Relaxed structures from a DFT study of interstitial O near the interface of amorphous HfO2 on amorphous In3GaZn2O8

They can include metastable forms and reference structures, such as a clean host or a free molecule. Learned potentials proposed many of the starting structures, and made any amorphous part.

A periodic cell (Ga10Hf40In30O161Zn20, charge -2), relaxed in HSE06:
261
Lattice="11 0 0 0 11 0 0 0 26.6804" pbc="T T T"
O 7.908 0.975 0.038
In 1.709 9.27 0.229
O 4.362 5.744 0.304
O 4.968 0.1 0.595
O 3.463 8.3 0.695
Ga 0.836 4.123 0.777
In 9.626 1.875 0.94
O 10.521 5.443 0.944
Zn 5.031 1.964 1.103
O 0.434 7.808 1.107
O 7.023 5.386 1.474
Zn 6.92 7.475 1.455
O 7.421 9.672 1.465
O 8.879 7.401 1.585
In 9.597 9.459 1.774
In 1.895 0.97 1.912
O 0.601 2.628 1.939
In 4.826 9.544 1.943
O 0.687 10.244 1.883
O 1.946 5.101 1.995
Zn 7.182 0.477 2.149
In 3.663 6.549 2.054
In 8.904 5.311 2.345
O 3.537 2.196 2.44
Ga 0.733 6.498 2.406
O 9.215 0.462 2.488
O 6.413 2.34 2.526
Zn 5.946 4.188 2.465
O 9.16 3.248 2.778
O 5.353 7.664 2.77
O 3.091 10.447 2.928
Zn 3.014 3.862 3.274
O 2.13 7.394 3.259
O 4.596 5.076 3.455
O 5.769 10.753 3.518
O 10.499 6.011 3.669
In 1.512 9.279 3.671
Zn 4.207 0.879 3.829
O 10.243 9.133 3.878
Zn 7.753 2.432 3.957
In -0.001 3.366 3.998
O 7.9 5.653 4.249
O 0.643 1.298 4.324
In 9.92 0.144 4.514
In 9.214 7.422 4.648
In 5.744 6.607 4.658
O 1.844 4 4.771
O 7.257 8.124 4.859
O 7.996 0.701 4.961
In 6.608 9.972 5.279
O 3.457 1.322 5.504
O 9.807 3.691 5.643
O 7.068 3.107 5.687
O 3.812 6.915 5.68
O 1.816 9.313 5.73
Ga 8.093 4.666 5.845
In 2.599 5.266 6.22
In 1.515 1.098 6.251
O 6.31 5.533 6.345
O 4.716 9.714 6.294
O 10.623 0.017 6.53
O 9.883 7.907 6.542
Ga 3.322 8.484 6.496
Ga 4.245 0.405 6.907
Zn 5.51 3.601 6.867
In 7.609 1.422 6.961
Zn 0.292 9.159 6.966
O 7.4 10.356 7.186
O 5.551 1.574 7.398
O 3.839 4.263 7.489
O 8.803 5.29 7.46
O 1.018 5.494 7.484
In 10.575 3.954 7.662
O 2.724 0.261 7.905
O 0.845 2.227 7.918
Ga 9.142 7.024 7.931
O 9.079 2.294 8.062
Zn 6.355 6.045 8.169
O 2.804 8.099 8.225
In 10.301 0.561 8.573
O 7.534 7.539 8.729
O 6.335 4.067 8.802
O 0.471 9.742 8.856
Zn 1.479 6.702 8.976
In 7.026 9.641 9.07
O 10.408 6.998 9.272
Zn 5.421 1.301 9.421
Zn 2.117 1.902 9.367
In 4.306 4.44 9.541
In 2.619 9.755 9.525
O 5.018 10.369 9.558
O 7.294 1.235 9.706
In 8.029 3.343 9.733
O 9.031 10.024 9.719
O 10.04 4.206 9.782
O 5.267 6.397 9.826
O 3.977 2.431 9.878
O 2.656 5.618 10.234
Ga 10.499 8.78 10.249
O 10.424 1.171 10.527
O 2.309 0.411 10.737
O 1.327 8.006 10.692
Ga 9.802 5.877 10.758
In 7.004 7.032 10.99
O 8.008 5.246 11.139
O 6.65 9.049 11.141
In 8.515 0.562 11.245
O 1.636 2.923 11.168
In 3.771 7.13 11.151
O 9.166 7.639 11.305
O 3.588 9.108 11.511
Ga 5.17 10.105 11.536
In 10.606 2.992 11.615
O 8.509 2.684 11.745
Zn 0.766 0.363 11.878
In 3.564 1.885 11.925
O 4.041 4.03 12.094
In 2.028 4.73 12.099
O 10.875 5.204 12.141
O 10.805 9.656 12.066
O 5.419 0.858 12.196
O 5.413 6.696 12.536
In 1.32 8.277 12.767
Zn 8.023 4.19 12.876
O 8.065 10.681 13.018
O 2.612 6.537 13.118
In 9.126 8.777 13.071
O 10.8 1.474 13.179
Ga 4.971 5.047 13.278
O 2.584 0.985 13.543
O 5.23 9.839 13.65
O 6.374 3.999 13.754
O 10.694 7.454 13.826
O 1.197 3.87 13.925
O 7.728 7.677 14.021
Zn 5.87 8.02 13.962
Hf 6.391 0.37 14.259
Hf 10.966 5.537 14.343
Zn 3.381 10.347 14.305
O 9.184 4.571 14.369
O 2.276 8.72 14.577
Hf 1.179 1.968 14.741
Zn 9.789 0.697 14.752
O 4.332 5.245 15.011
O 5.187 1.85 15.088
Hf 3.138 6.971 15.334
O 8.117 0.265 15.449
O 0.514 10.965 15.439
Zn 8.271 6.698 15.537
O 4.896 7.942 15.627
O 10.395 2.425 15.685
Hf 5.833 3.794 15.752
O 1.471 5.87 15.764
O 9.997 5.923 16.213
O 3.148 10.687 16.221
O 5.875 10.737 16.187
O 2.417 2.353 16.29
O 7.515 2.684 16.335
O 7.025 5.326 16.334
Hf 9.193 3.878 16.4
Hf 1.409 9.719 16.75
Hf 4.359 1.133 16.911
O 7.661 7.865 17.022
O 2.464 7.781 17.2
Hf 5.82 8.899 17.206
O 4.793 3.257 17.342
O 10.802 8.256 17.328
Hf 7.782 0.828 17.382
O 0.029 4.061 17.611
Hf 0.623 6.368 17.594
O 9.469 10.669 17.922
Hf 1.86 3.203 17.998
O 8.602 4.606 18.206
Hf 7.035 5.971 18.325
O 5.269 7.307 18.323
Hf 9.069 8.724 18.341
O 5.987 1.19 18.387
O 9.028 1.99 18.549
O 4.535 9.899 18.481
O 7.19 9.889 18.484
O 1.576 10.523 18.494
O 3.348 1.888 18.71
O 2.108 5.114 18.657
O 0.781 2.075 19.235
O 5.971 4.747 19.321
Hf 3.624 8.147 19.359
Hf 5.255 2.913 19.473
Hf 9.988 3.666 19.467
O 10.675 5.955 19.469
O 8.249 7.152 19.473
Hf 9.854 0.433 19.823
O 1.578 7.743 19.788
Hf 2.406 0.64 20.048
O 10.116 9.158 20.031
Hf 5.997 10.604 20.17
O 3.643 6.445 20.525
O 6.818 2.418 20.604
Hf 1.559 5.813 20.6
O 4.54 0.956 20.72
O 8.697 4.613 20.729
O 5.024 8.817 20.689
O 2.756 9.767 20.834
O 8.145 10.786 20.775
O 0.52 0.172 21.028
O 9.716 2.139 20.998
O 0.491 4.064 21.01
O 4.307 3.666 21.138
Hf 9.315 6.461 21.113
Hf 0.774 9.057 21.277
O 2.31 1.948 21.704
O 0.156 7.007 21.909
Hf 7.548 3.51 22.012
Hf 0.401 2.282 22.116
O 8.04 7.724 22.076
Hf 4.435 5.518 22.151
O 6.155 10.17 22.233
O 6.453 5.224 22.375
O 2.309 5.658 22.495
Hf 4.139 9.271 22.539
Hf 8.049 9.686 22.593
Hf 4.155 2.179 22.651
O 10.196 9.478 22.81
O 2.106 8.547 22.86
O 8.914 5.46 23.074
O 3.95 0.167 23.21
O 4.879 7.385 23.231
O 6.187 2.404 23.302
O 8.814 2.75 23.463
O 4.072 4.111 23.591
O 0.599 0.762 23.737
O 0.419 3.346 23.841
Hf 7.307 6.643 23.761
Hf 1.413 6.89 23.784
O 8.549 0.01 24.244
O 7.4 8.64 24.338
Hf 9.666 4.33 24.64
Hf 10.466 10.314 24.636
O 3.238 2.009 24.658
Hf 7.464 1.81 24.783
O 3.9 9.245 24.843
O 10.994 5.975 24.948
O 6.098 0.247 25.019
O 5.835 5.859 24.997
O 2.864 6.307 25.021
O 0.583 8.58 25.225
Hf 4.097 0.189 25.279
Hf 1.147 1.976 25.276
O 8.487 6.207 25.483
Hf 4.529 7.402 25.535
Hf 3.851 4.3 25.553
O 8.078 3.541 25.703
Hf 7.292 9.892 26.042
O 10.807 0.655 26.188
O 10.617 3.194 26.234
O 9.318 9.212 26.233
O 5.328 3.188 26.345
O 2.166 3.563 26.33
Zn 6.748 4.777 26.345
Hf 10.065 7.178 26.345
O 2.339 0.328 26.492
O 6.035 8.331 26.584

A periodic cell (Ga10Hf40In30O161Zn20, charge -2), relaxed in HSE06:
261
Lattice="11 0 0 0 11 0 0 0 26.6804" pbc="T T T"
O 7.917 0.986 0.033
In 1.714 9.28 0.233
O 4.376 5.749 0.309
O 4.98 0.105 0.591
O 3.467 8.305 0.697
Ga 0.841 4.13 0.775
In 9.631 1.883 0.939
O 10.528 5.45 0.95
Zn 5.035 1.97 1.102
O 0.44 7.819 1.12
O 7.028 5.396 1.48
Zn 6.926 7.484 1.456
O 7.425 9.682 1.468
O 8.885 7.412 1.595
In 9.601 9.47 1.779
In 1.899 0.98 1.912
O 0.604 2.638 1.941
In 4.834 9.549 1.942
O 0.692 10.255 1.887
O 1.953 5.108 1.992
Zn 7.187 0.486 2.15
In 3.67 6.556 2.055
In 8.909 5.318 2.348
O 3.543 2.201 2.441
Ga 0.74 6.502 2.411
O 9.22 0.473 2.49
O 6.417 2.346 2.525
Zn 5.95 4.194 2.468
O 9.164 3.255 2.781
O 5.358 7.671 2.773
O 3.097 10.452 2.925
Zn 3.018 3.869 3.273
O 2.137 7.398 3.265
O 4.6 5.082 3.458
O 5.772 10.76 3.52
O 10.505 6.015 3.674
In 1.519 9.284 3.67
Zn 4.21 0.884 3.83
O 10.248 9.142 3.882
Zn 7.757 2.439 3.958
In 0.002 3.375 4
O 0.646 1.308 4.327
O 7.905 5.659 4.252
In 9.924 0.153 4.516
In 9.219 7.429 4.648
In 5.748 6.613 4.659
O 1.848 4.008 4.77
O 7.261 8.129 4.863
O 7.999 0.707 4.961
In 6.611 9.977 5.279
O 3.459 1.325 5.505
O 9.809 3.695 5.646
O 7.069 3.113 5.688
O 3.816 6.92 5.684
O 1.82 9.319 5.731
Ga 8.095 4.671 5.848
In 2.603 5.271 6.221
In 1.517 1.102 6.253
O 6.312 5.537 6.347
O 4.72 9.719 6.296
O 10.625 0.022 6.532
O 9.885 7.911 6.544
Ga 3.324 8.489 6.498
Ga 4.247 0.409 6.907
Zn 5.511 3.606 6.868
In 7.611 1.427 6.959
Zn 0.293 9.164 6.966
O 7.404 10.361 7.186
O 5.553 1.578 7.4
O 3.84 4.267 7.492
O 8.804 5.293 7.464
O 1.019 5.497 7.484
In 10.576 3.958 7.664
O 2.727 0.265 7.907
O 0.845 2.23 7.92
Ga 9.143 7.028 7.933
O 9.078 2.297 8.065
Zn 6.354 6.049 8.171
O 2.805 8.103 8.227
In 10.302 0.565 8.574
O 7.535 7.544 8.732
O 6.334 4.07 8.806
O 0.471 9.745 8.857
Zn 1.479 6.705 8.975
In 7.029 9.647 9.071
O 10.41 7.001 9.274
Zn 5.422 1.304 9.42
Zn 2.118 1.904 9.368
In 4.305 4.442 9.544
In 2.619 9.758 9.527
O 5.021 10.37 9.559
O 7.294 1.233 9.71
In 8.029 3.344 9.734
O 9.032 10.027 9.721
O 10.04 4.209 9.784
O 5.266 6.402 9.827
O 3.978 2.431 9.88
O 2.654 5.622 10.235
Ga 10.499 8.784 10.249
O 10.425 1.171 10.529
O 2.309 0.412 10.739
O 1.331 8.014 10.693
Ga 9.8 5.879 10.759
In 7.004 7.038 10.99
O 8.006 5.249 11.142
O 6.658 9.058 11.149
In 8.517 0.563 11.248
O 1.635 2.924 11.168
In 3.768 7.135 11.15
O 9.166 7.642 11.306
O 3.595 9.112 11.518
Ga 5.174 10.11 11.535
In 10.605 2.993 11.617
O 8.509 2.686 11.743
Zn 0.766 0.364 11.882
In 3.562 1.886 11.927
O 4.037 4.034 12.086
In 2.025 4.731 12.1
O 10.872 5.205 12.142
O 10.801 9.658 12.068
O 5.418 0.858 12.201
O 5.413 6.696 12.535
In 1.313 8.277 12.768
Zn 8.018 4.188 12.877
O 8.076 10.697 13.034
O 2.612 6.54 13.116
In 9.123 8.776 13.075
O 10.795 1.473 13.181
Ga 4.973 5.045 13.269
O 2.574 0.986 13.541
O 6.363 3.977 13.74
O 5.24 9.845 13.664
O 10.69 7.451 13.827
O 1.189 3.865 13.924
O 7.728 7.669 14.019
Zn 5.872 8.018 13.961
Hf 6.393 0.372 14.271
Hf 10.954 5.531 14.344
Zn 3.38 10.351 14.299
O 9.178 4.553 14.372
O 2.272 8.722 14.575
Zn 9.779 0.69 14.741
Hf 1.171 1.966 14.747
O 4.321 5.234 15
O 5.16 1.836 15.085
Hf 3.132 6.963 15.32
O 0.502 10.96 15.442
O 8.128 0.225 15.478
Zn 8.265 6.7 15.548
O 4.888 7.942 15.62
O 10.386 2.415 15.689
Hf 5.813 3.777 15.739
O 1.463 5.868 15.753
O 9.989 5.92 16.209
O 3.144 10.687 16.212
O 5.879 10.751 16.204
O 2.394 2.36 16.309
O 7.5 2.663 16.311
O 6.994 5.321 16.306
Hf 9.176 3.864 16.404
Hf 1.405 9.704 16.737
Hf 4.348 1.124 16.927
O 7.654 7.881 17.013
O 2.442 7.774 17.184
Hf 5.814 8.902 17.196
O 4.803 3.234 17.347
O 10.777 8.265 17.35
Hf 7.776 0.82 17.389
O 0.007 4.062 17.613
Hf 0.624 6.381 17.584
Hf 1.819 3.184 18.019
O 9.473 10.665 18.044
O 8.564 4.639 18.188
Hf 6.963 5.961 18.302
O 5.23 7.315 18.299
O 5.995 1.188 18.403
Hf 9.037 8.698 18.393
O 9.018 2.063 18.508
O 4.534 9.915 18.48
O 7.18 9.884 18.487
O 1.603 10.489 18.483
O 2.105 5.097 18.648
O 3.322 1.88 18.722
O 0.725 2.026 19.242
O 5.914 4.757 19.332
O 10.677 5.944 19.444
O 8.126 7.139 19.443
Hf 3.612 8.161 19.359
Hf 5.243 2.91 19.485
Hf 9.957 3.785 19.473
Hf 9.837 0.614 19.812
O 1.585 7.733 19.78
Hf 2.376 0.617 20.05
O 10.028 8.68 20.176
Hf 5.988 10.601 20.161
O 3.652 6.454 20.521
O 6.836 2.472 20.597
Hf 1.583 5.812 20.599
O 4.545 0.963 20.719
O 8.696 4.737 20.729
O 5.015 8.826 20.687
O 2.742 9.761 20.845
O 8.214 10.784 20.755
O 0.444 0.092 20.964
O 9.673 2.264 21.018
O 0.536 4.064 20.98
O 4.27 3.657 21.138
Hf 9.327 6.633 21.051
Hf 0.752 9.009 21.296
O 2.277 1.904 21.716
O 0.197 6.958 21.941
Hf 7.604 3.555 22.001
Hf 0.395 2.345 22.138
Hf 4.448 5.516 22.145
O 7.988 7.749 22.081
O 6.173 10.19 22.21
O 6.457 5.225 22.386
O 2.337 5.648 22.496
Hf 4.133 9.269 22.54
Hf 4.165 2.179 22.648
Hf 8.058 9.705 22.593
O 10.203 9.451 22.833
O 2.105 8.541 22.865
O 8.915 5.48 23.093
O 3.964 0.166 23.207
O 4.872 7.391 23.23
O 6.206 2.413 23.282
O 8.841 2.769 23.476
O 4.094 4.108 23.594
O 0.572 0.79 23.727
O 0.448 3.389 23.843
Hf 7.317 6.649 23.762
Hf 1.423 6.873 23.784
O 8.559 0.027 24.237
O 7.412 8.657 24.345
O 3.236 2.006 24.647
Hf 10.467 10.322 24.644
Hf 9.66 4.365 24.653
Hf 7.469 1.829 24.774
O 3.901 9.251 24.844
O 6.105 0.261 25.013
O 5.844 5.874 25.001
O 0.008 5.987 24.969
O 2.878 6.297 25.027
O 0.591 8.59 25.235
Hf 4.105 0.194 25.278
Hf 1.153 1.981 25.275
O 8.498 6.221 25.501
Hf 4.535 7.408 25.536
Hf 3.854 4.309 25.552
O 8.073 3.558 25.704
Hf 7.294 9.906 26.043
O 10.823 0.658 26.194
O 10.623 3.199 26.231
O 9.324 9.228 26.239
O 5.329 3.192 26.344
O 2.174 3.563 26.332
Zn 6.743 4.788 26.352
Hf 10.075 7.194 26.354
O 2.349 0.34 26.493
O 6.037 8.343 26.588

A periodic cell (Ga10Hf40In30O160Zn20), relaxed in r2SCAN:
260
Lattice="11 0 0 0 11 0 0 0 26.6804" pbc="T T T"
O 4.342 5.649 0.286
In 1.742 9.214 0.31
O 5.047 10.922 0.463
O 3.509 8.194 0.677
Ga 0.825 4.016 0.752
O 10.459 5.291 0.816
In 9.595 1.758 0.966
Zn 5.016 1.788 1.076
O 0.444 7.673 1.087
O 6.982 5.224 1.392
Zn 6.903 7.332 1.414
O 7.426 9.608 1.437
O 8.858 7.27 1.487
In 9.625 9.31 1.807
O 0.521 2.565 1.902
O 0.715 10.126 1.926
O 1.927 4.983 1.988
In 4.835 9.461 1.974
In 3.682 6.418 2.079
In 1.762 0.919 2.293
In 8.868 5.216 2.303
Zn 7.236 0.307 2.374
O 3.522 2.102 2.413
Ga 0.767 6.411 2.427
O 9.241 0.325 2.485
O 6.37 2.163 2.507
Zn 5.938 4.037 2.48
O 9.088 3.147 2.736
O 5.395 7.549 2.724
O 3.128 10.345 2.993
O 2.166 7.271 3.293
Zn 3.02 3.737 3.355
O 4.59 4.959 3.463
O 10.519 5.817 3.635
O 5.793 10.603 3.566
Zn 4.322 0.844 3.801
In 1.576 9.151 3.828
O 10.284 8.992 3.892
Zn 7.732 2.375 3.952
In 10.928 3.425 3.983
O 0.677 1.272 4.239
O 7.882 5.589 4.204
In 9.965 0.043 4.553
In 5.753 6.542 4.66
In 9.241 7.315 4.719
O 8.015 0.639 4.939
O 1.833 3.81 4.875
O 7.269 8.033 4.932
O 3.526 1.356 5.432
In 6.654 9.889 5.391
O 7.023 3.061 5.64
O 9.757 3.663 5.673
Ga 8.053 4.629 5.838
O 3.87 6.862 5.77
O 1.893 9.113 5.889
In 1.558 1.416 6.208
In 2.582 5.236 6.233
O 6.291 5.441 6.351
O 4.759 9.695 6.432
O 10.753 0.1 6.539
O 9.885 8.004 6.577
Ga 3.427 8.399 6.665
Zn 5.464 3.56 6.831
Ga 4.249 0.432 6.856
In 7.635 1.437 6.934
Zn 0.328 9.215 7.013
O 7.508 10.367 7.252
O 5.569 1.56 7.432
O 8.769 5.38 7.431
O 3.771 4.141 7.496
O 0.979 5.573 7.475
In 10.511 4.032 7.695
O 2.724 0.44 7.867
Ga 9.109 7.122 7.945
O 0.828 2.357 7.966
O 9.039 2.339 8.123
Zn 6.467 6.03 8.142
O 2.982 8.097 8.493
In 10.322 0.608 8.565
O 6.346 4.055 8.794
O 7.513 7.603 8.78
O 0.536 9.771 8.923
Zn 1.365 6.684 9.013
In 7.036 9.736 9.143
O 10.353 7.04 9.309
Zn 5.398 1.336 9.418
Zn 2.119 2.09 9.386
In 2.652 10.004 9.45
In 4.34 4.473 9.504
O 4.911 10.409 9.658
O 7.255 1.153 9.789
In 7.986 3.325 9.803
O 9.996 4.272 9.838
O 5.317 6.412 9.751
O 9.08 10.039 9.782
O 3.998 2.487 9.947
O 2.677 5.633 10.214
Ga 10.511 8.791 10.292
O 10.414 1.254 10.522
In 3.712 7.41 10.604
O 2.299 0.554 10.768
Ga 9.754 5.931 10.818
O 1.258 7.863 10.78
In 6.957 7.091 11.02
O 1.643 3.035 11.223
O 7.957 5.278 11.222
O 6.626 9.146 11.213
In 8.55 0.554 11.3
O 9.12 7.672 11.375
In 10.594 3.081 11.614
O 3.455 9.169 11.63
Ga 5.093 10.15 11.608
Zn 0.72 0.377 11.797
O 8.474 2.698 11.841
In 3.545 1.982 11.97
In 2.049 4.874 12.103
O 10.803 9.685 12.099
O 4.03 4.088 12.245
O 10.86 5.281 12.211
O 5.432 0.958 12.274
O 5.241 6.853 12.482
In 1.356 8.355 12.801
Zn 8.067 4.258 12.946
O 10.803 1.506 13.132
In 9.104 8.766 13.146
O 8.151 10.746 13.174
Ga 4.985 5.215 13.279
O 2.205 6.485 13.512
O 2.659 1.006 13.625
O 5.203 9.9 13.632
O 6.465 4.371 13.943
Zn 5.808 8.068 13.944
O 1.191 3.9 13.985
O 10.662 7.571 13.987
O 7.661 7.684 14.124
Hf 6.314 0.53 14.183
O 9.311 4.571 14.433
Hf 0.064 5.66 14.385
Zn 3.395 10.339 14.361
Zn 9.669 0.655 14.575
Hf 1.163 2.003 14.622
O 2.191 8.813 14.725
O 5.268 2.123 15.135
O 4.336 5.423 15.057
O 0.362 10.926 15.335
Hf 3.05 7.008 15.411
O 7.965 0.699 15.456
O 4.789 8.093 15.637
O 10.4 2.356 15.653
Zn 8.262 6.798 15.677
Hf 5.804 4.065 15.858
O 1.451 5.874 16.003
O 5.659 10.832 16.038
O 2.415 2.426 16.195
O 3.021 10.794 16.3
Hf 9.394 3.815 16.354
O 9.917 5.953 16.388
O 7.515 3.064 16.529
Hf 1.278 9.785 16.631
O 6.976 5.564 16.668
Hf 4.241 1.327 16.765
O 7.5 8.137 17.023
Hf 5.67 9.136 17.11
O 2.384 7.914 17.328
Hf 7.761 1.136 17.373
O 4.486 3.607 17.361
O 10.683 8.375 17.384
O 0.081 4.118 17.634
Hf 0.56 6.535 17.723
O 9.433 10.835 17.685
Hf 2.068 3.406 17.869
O 5.846 1.433 18.166
O 9.233 2.289 18.273
O 5.038 7.465 18.273
Hf 8.894 8.995 18.327
O 7.135 10.283 18.429
Hf 6.672 6.38 18.455
O 4.428 9.994 18.53
O 1.239 10.733 18.464
O 3.328 1.94 18.644
O 2.151 5.222 18.759
O 0.924 2.207 19.16
Hf 10.489 0.587 19.255
Hf 3.444 8.254 19.344
Hf 5.191 3.039 19.417
O 5.985 4.869 19.368
O 8.565 7.007 19.373
Hf 10.278 3.638 19.539
O 10.658 5.802 19.514
O 7.47 7.98 19.643
O 1.379 7.73 19.734
O 9.95 9.559 19.987
Hf 2.484 0.721 20.079
Hf 5.886 10.759 20.055
O 6.798 2.376 20.409
O 8.633 4.437 20.414
O 3.604 6.675 20.633
O 4.487 1.085 20.686
O 9.84 1.947 20.745
Hf 1.573 5.812 20.672
O 2.673 9.734 20.701
O 5.074 9.086 20.863
O 0.624 0.182 21.01
O 4.219 3.702 21.079
O 0.454 4.035 21.171
Hf 9.397 6.142 21.246
Hf 0.665 9.096 21.217
O 7.324 10.622 21.391
O 2.276 1.922 21.735
Hf 7.589 3.381 21.912
O 0.145 6.918 21.905
O 8.177 7.475 22.066
Hf 0.298 2.071 22.207
Hf 4.44 5.479 22.172
O 6.462 5.096 22.315
O 2.331 5.62 22.522
Hf 4.158 2.144 22.641
Hf 3.933 9.084 22.575
Hf 8.231 9.437 22.617
O 1.983 8.532 22.776
O 10.254 9.34 22.775
O 8.896 5.111 22.945
O 4.166 0.008 23.057
O 6.243 2.301 23.136
O 8.983 2.491 23.244
O 4.882 7.298 23.191
O 4.105 4.037 23.581
O 0.604 0.613 23.738
Hf 7.272 6.486 23.766
Hf 1.392 6.838 23.844
O 0.497 3.197 23.863
O 7.284 8.549 24.176
O 8.634 10.815 24.191
O 3.266 1.84 24.547
Hf 7.555 1.611 24.616
Hf 9.759 4.127 24.591
Hf 10.512 10.161 24.719
O 3.846 9.114 24.768
O 6.153 0.119 24.857
O 10.976 5.831 24.852
O 5.801 5.728 24.974
O 2.848 6.238 25.014
Hf 4.135 0.057 25.213
O 0.612 8.423 25.225
Hf 1.203 1.779 25.336
O 8.499 6.131 25.337
O 8.015 3.439 25.409
Hf 3.842 4.221 25.565
Hf 4.531 7.31 25.585
Hf 7.293 9.835 26.053
O 10.833 0.454 26.216
O 10.582 2.996 26.178
O 9.284 9.055 26.159
O 2.37 0.177 26.33
O 5.271 3.058 26.327
O 2.151 3.448 26.279
Zn 6.72 4.548 26.302
Hf 10.06 7.04 26.326
O 6.108 8.193 26.493
O 7.959 0.888 26.551
